Relaxed surfaces of Bi3YTe6 (R3m)

Miller indices refer to the conventional cell with roughly a = 4.3 Å, c = 60.2 Å. A slab's termination, or an adsorbate's site, needn't be the most stable one. Unless it was free, the lattice is the bulk crystal's, which may come from another functional.

A (0001) slab (3 Bi, 6 Te and 1 Y atoms), relaxed in r2SCAN+rVV10 with the first 4 atoms held:
10
Lattice="4.3833 0 0 -2.1916 3.796 0 0 0 33.2895" pbc="T T F"
Bi 0 0 13.478
Te 0 2.531 15.177
Te 2.192 1.265 18.284
Y 0 0 19.877
Te 0 0 7.687
Bi 0 2.531 9.391
Te 2.192 1.265 11.437
Te 0 2.531 21.836
Bi 2.192 1.265 23.941
Te 0 0 25.611

A (11-20) slab (15 Bi, 30 Te and 5 Y atoms), relaxed in r2SCAN+rVV10 with the first 10 atoms held:
50
Lattice="7.592 0 0 2.5307 20.9254 0 0 0 24.0665" pbc="T T F"
Te 2.531 1.665 12.033
Te 5.061 4.601 12.033
Bi 7.592 6.334 12.033
Te 2.531 8.338 12.033
Bi 5.061 10.429 12.033
Te 7.592 12.128 12.033
Te 2.531 15.235 12.033
Y 5.061 16.828 12.033
Te 7.592 18.767 12.033
Bi 2.531 20.907 12.033
Te 2.614 15.544 7.361
Te 5.016 4.682 7.593
Te 7.634 11.996 7.628
Te 2.522 1.581 7.663
Te 2.487 8.32 7.671
Te 7.432 18.727 7.668
Bi 7.444 6.323 7.825
Bi 5.226 10.471 7.818
Y 5.121 16.819 7.929
Bi 2.738 20.881 7.874
Bi 3.699 6.343 9.661
Te 6.278 8.361 9.707
Bi 1.352 10.341 9.731
Y 8.853 16.783 9.687
Bi 6.377 20.826 9.742
Te 6.319 1.629 9.825
Te 3.816 12.118 9.849
Te 3.722 18.784 9.841
Te 1.172 4.625 9.851
Te 6.329 15.13 9.942
Te 6.329 15.13 14.125
Te 6.319 1.629 14.242
Te 1.172 4.625 14.216
Te 3.816 12.118 14.218
Te 3.722 18.784 14.226
Bi 1.352 10.341 14.335
Bi 6.377 20.826 14.325
Bi 3.699 6.343 14.406
Te 6.278 8.361 14.36
Y 8.853 16.783 14.38
Y 5.121 16.819 16.137
Bi 7.444 6.323 16.242
Bi 5.226 10.471 16.249
Bi 2.738 20.881 16.192
Te 2.522 1.581 16.403
Te 2.487 8.32 16.395
Te 7.634 11.996 16.439
Te 7.432 18.727 16.398
Te 5.016 4.682 16.474
Te 2.614 15.544 16.706

A (0001) slab (3 Bi, 6 Te and 1 Y atoms), relaxed in r2SCAN+rVV10 with the first 4 atoms held:
10
Lattice="4.3833 0 0 -2.1916 3.796 0 0 0 33.1188" pbc="T T F"
Bi 0 0 13.323
Te 0 2.531 15.006
Te 2.192 1.265 17.942
Bi 0 0 19.675
Te 0 0 7.69
Y 0 2.531 9.247
Te 2.192 1.265 11.232
Te 0 2.531 21.699
Bi 2.192 1.265 23.75
Te 0 0 25.449

A (1 0 -1 10) slab (12 Bi, 24 Te and 4 Y atoms), relaxed in r2SCAN+rVV10 with the first 20 atoms held:
40
Lattice="4.3833 0 0 0 24.4536 0 0 0 25.5698" pbc="T T F"
Te 2.192 1.906 10.898
Te 0 13.987 10.987
Y 0 3.925 11.156
Te 2.192 6.238 11.236
Bi 0 8.724 11.211
Bi 2.192 16.124 11.173
Te 0 18.494 11.218
Bi 2.192 20.938 11.22
Te 2.192 10.82 11.423
Te 0 23.047 11.423
Te 0 3.87 14.147
Te 2.192 15.951 14.235
Y 2.192 5.889 14.405
Bi 0 18.089 14.421
Te 0 8.203 14.484
Bi 2.192 10.689 14.46
Te 2.192 20.458 14.467
Bi 0 22.902 14.468
Te 2.192 0.557 14.671
Te 0 12.784 14.671
Te 0 0.074 7.305
Te 2.192 11.96 7.677
Y 2.192 1.852 7.936
Te 0 4.262 7.971
Bi 0 13.908 8.013
Te 2.192 16.496 7.979
Te 0 8.745 8.247
Bi 2.192 6.579 8.3
Bi 0 18.733 8.277
Te 2.192 20.981 8.291
Te 2.192 5.949 17.414
Te 0 17.996 17.351
Bi 2.192 20.286 17.404
Y 0 8.018 17.453
Bi 2.192 0.626 17.66
Te 2.192 10.147 17.719
Bi 0 12.881 17.677
Te 0 22.441 17.687
Te 2.192 14.807 17.908
Te 0 2.531 17.989

A (10-17) slab (9 Bi, 18 Te and 3 Y atoms), relaxed in r2SCAN+rVV10 with the first 12 atoms held:
30
Lattice="4.3833 0 0 -2.1916 22.7227 0 0 0 25.8329" pbc="T T F"
Te 2.192 8.604 11.146
Te 0 5.25 11.191
Y 0 10.565 11.69
Te 2.192 12.844 12.099
Bi 0 15.308 12.43
Te 2.192 17.351 12.939
Te 0 20.548 12.96
Bi 2.192 22.637 13.45
Te 2.192 2.253 13.834
Bi 0 4.672 14.184
Te 0 10.084 14.641
Te 2.192 6.73 14.687
Te -0.001 7.302 7.367
Y 2.191 9.002 8.221
Te -0.003 11.362 8.6
Bi 2.194 13.645 9.213
Te 0.001 15.763 9.419
Te 2.192 19.034 9.426
Bi 0 20.934 10.03
Te 0 0.817 10.431
Bi 2.192 3.094 10.871
Y 2.192 12.1 15.049
Te 0 14.203 15.498
Bi 2.192 16.973 15.921
Te 0.001 18.829 16.497
Te 2.191 22.142 16.455
Bi 2.191 1.58 16.805
Te 0 3.775 17.231
Bi 2.191 6.39 17.643
Te 0 8.238 18.274
